Relaxed crystal structures

SbOF (Pnma), relaxed in r2SCAN+D3:
{"group": "Pnma", "cell": {"a": 8.882, "b": 4.078, "c": 5.4}, "sites": [["Sb", "4c", 0.0714, 0.25, 0.783], ["O", "4c", 0.9433, 0.25, 0.0892], ["F", "4c", 0.2661, 0.25, 0.9561]]}

SbF3 (P21/m), relaxed in r2SCAN+D3:
{"group": "P2_1/m", "cell": {"a": 4.322, "b": 7.44, "c": 4.221, "beta": 113.27}, "sites": [["Sb", "2e", 0.0104, 0.25, 0.8973], ["F", "2e", 0.6099, 0.25, 0.02], ["F", "4f", 0.1984, 0.0759, 0.2764]]}

SbClF2 (P21/m), relaxed in r2SCAN+D3:
{"group": "P2_1/m", "cell": {"a": 5.544, "b": 7.378, "c": 4.188, "beta": 109.23}, "sites": [["Sb", "2e", -0.0013, 0.25, 0.9083], ["Cl", "2e", 0.6191, 0.25, 0.058], ["F", "4f", 0.1493, 0.0722, 0.2758]]}

SbF3 (Pnma), relaxed in r2SCAN+D3:
{"group": "Pnma", "cell": {"a": 7.726, "b": 7.395, "c": 4.374}, "sites": [["Sb", "4c", 0.9491, 0.25, 0.049], ["F", "4c", 0.013, 0.25, 0.6099], ["F", "8d", 0.139, 0.0735, 0.0979]]}

SbF3 (Imm2), relaxed in r2SCAN+D3:
{"group": "Imm2", "cell": {"a": 4.017, "b": 6.637, "c": 4.742}, "sites": [["Sb", "2a", 0, 0, 0], ["F", "2b", 0, 0.5, 0.3487], ["F", "4d", 0, 0.2168, 0.7256]]}

Sb2OF4 (Imm2), relaxed in r2SCAN+D3:
{"group": "Imm2", "cell": {"a": 4.228, "b": 13.792, "c": 4.858}, "sites": [["O", "2a", 0, 0, 0], ["Sb", "4d", 0, 0.1303, 0.8546], ["F", "4d", 0, 0.1898, 0.2128], ["F", "4d", 0, 0.3773, 0.4306]]}

SbF3 (Pnma), relaxed in r2SCAN+D3:
{"group": "Pnma", "cell": {"a": 7.313, "b": 7.018, "c": 4.85}, "sites": [["Sb", "4c", 0.2955, 0.25, 0.103], ["F", "4c", 0.0468, 0.25, 0.9619], ["F", "8d", 0.2024, 0.0652, 0.3799]]}

Sb2OF4 (Cm), relaxed in r2SCAN+D3:
{"group": "Cm", "cell": {"a": 7.834, "b": 4.172, "c": 7.609, "beta": 112.49}, "sites": [["O", "2a", 0, 0, 0], ["Sb", "2a", 0.2562, 0, 0.1741], ["Sb", "2a", 0.8663, 0, 0.7279], ["F", "2a", 0.1792, 0, 0.3886], ["F", "2a", 0.6267, 0, 0.7538], ["F", "2a", 0.7163, 0, 0.2033], ["F", "2a", 0.3113, 0, 0.7767]]}
